Relaxed structures from a DFT study of the reaction Ga* + BBr3(g) → [1 B in Ga's place]* + GaBr3(g) at a top Ga atom (originally bonded to 3 O) on bare β-Ga2O3(010)

They can include metastable forms and reference structures, such as a clean host or a free molecule. Learned potentials proposed many of the starting structures, and made any amorphous part.

A slab (BGa47O72), relaxed in r2SCAN+rVV10 with the first 40 atoms held:
120
Lattice="11.595 0 0 -2.9132 11.8541 0 0 0 27.5" pbc="T T F"
O 1.456 0.069 6.014
O 7.253 0.069 6.014
O 1.499 3.641 6.036
O 7.296 3.641 6.036
O 4.134 3.983 6
O 9.931 3.983 6
O -1.263 7.878 6
O 4.535 7.878 6
O 1.372 8.219 6.035
O 7.17 8.219 6.035
O 1.416 11.791 6.014
O 7.213 11.791 6.014
Ga 1.415 1.8 6.404
Ga 7.213 1.8 6.404
Ga -0.049 4.481 6.366
Ga 5.748 4.481 6.366
Ga 2.92 7.38 6.366
Ga 8.718 7.38 6.366
Ga 1.456 10.06 6.404
Ga 7.253 10.06 6.404
Ga 4.34 0.983 7.488
Ga 10.137 0.983 7.488
Ga 3.006 4.064 7.471
Ga 8.803 4.064 7.471
Ga -0.135 7.796 7.471
Ga 5.663 7.796 7.471
Ga -1.469 10.877 7.488
Ga 4.329 10.877 7.488
O 0.099 5.854 7.574
O 5.896 5.854 7.574
O 2.772 6.006 7.574
O 8.57 6.006 7.574
O 0.068 2.008 7.723
O 5.866 2.008 7.723
O 2.818 2.07 7.684
O 8.616 2.07 7.684
O 0.053 9.79 7.684
O 5.85 9.79 7.684
O 2.803 9.852 7.722
O 8.6 9.852 7.722
O 4.475 7.783 9.035
O 1.493 0.011 9.081
O 4.286 0.011 9.093
O 10.092 0.02 9.088
O 1.556 3.878 9.134
O 7.349 3.868 9.15
O 4.188 4.058 9.06
O 9.967 4.094 9.082
O -1.328 7.782 9.051
O 1.301 7.976 9.125
O 7.107 7.977 9.114
O 4.387 11.846 9.108
Ga 1.336 1.912 9.24
Ga 0.005 4.935 9.207
Ga 5.799 4.918 9.194
Ga 2.856 6.943 9.19
Ga 8.653 6.931 9.201
Ga 1.521 9.952 9.239
Ga 7.337 9.961 9.233
Ga 7.12 1.894 9.262
Ga 5.668 7.833 10.513
Ga -0.164 7.865 10.544
Ga 4.326 0.969 10.634
Ga 10.127 1.049 10.584
Ga 3.011 4.013 10.556
Ga 8.773 4.051 10.574
O 0.076 9.792 10.622
O 5.907 9.802 10.618
Ga -1.456 10.848 10.586
Ga 4.353 10.823 10.623
O 0.158 1.875 10.734
O 2.79 2.044 10.687
O 8.551 2.055 10.703
O 2.803 5.911 10.684
O 5.862 5.935 10.693
O 0.03 5.96 10.721
O 8.634 5.972 10.748
O 2.715 10.018 10.71
O 8.517 10.007 10.724
O 5.973 1.772 10.792
O 4.379 7.883 11.954
O 1.506 3.858 12.118
O 7.284 3.885 12.137
O 10.054 3.938 12.079
O 4.275 3.966 12.08
O -1.389 7.995 12.121
O 10.02 0.119 12.193
O 1.426 8.047 12.161
O 7.131 8.069 12.162
O -1.348 11.766 12.213
O 4.247 0.038 12.271
Ga 1.325 1.854 12.33
Ga -0.011 4.957 12.312
Ga 5.787 5.024 12.334
Ga 2.884 6.869 12.285
Ga 7.317 10.054 12.297
O 4.45 11.604 12.346
Ga 7.141 1.847 12.375
Ga 8.652 6.972 12.354
Ga 1.729 9.993 12.384
B 4.364 10.462 13.211
Ga 5.627 7.869 13.337
Ga 10.176 1.453 13.434
Ga 2.916 4.125 13.389
Ga 8.704 4.154 13.39
Ga 0.005 7.749 13.393
Ga -1.475 10.349 13.386
Ga 4.389 1.438 13.453
O 5.573 9.785 13.499
O 3.17 9.973 13.578
O 8.626 2.3 13.746
O 0.195 1.948 13.798
O 5.997 1.946 13.817
O 2.842 2.286 13.752
O 2.854 5.856 13.78
O 8.659 5.88 13.797
O 0 6.018 13.776
O 5.761 6.137 13.767
O 0.133 9.598 13.78
O 8.466 9.951 13.765
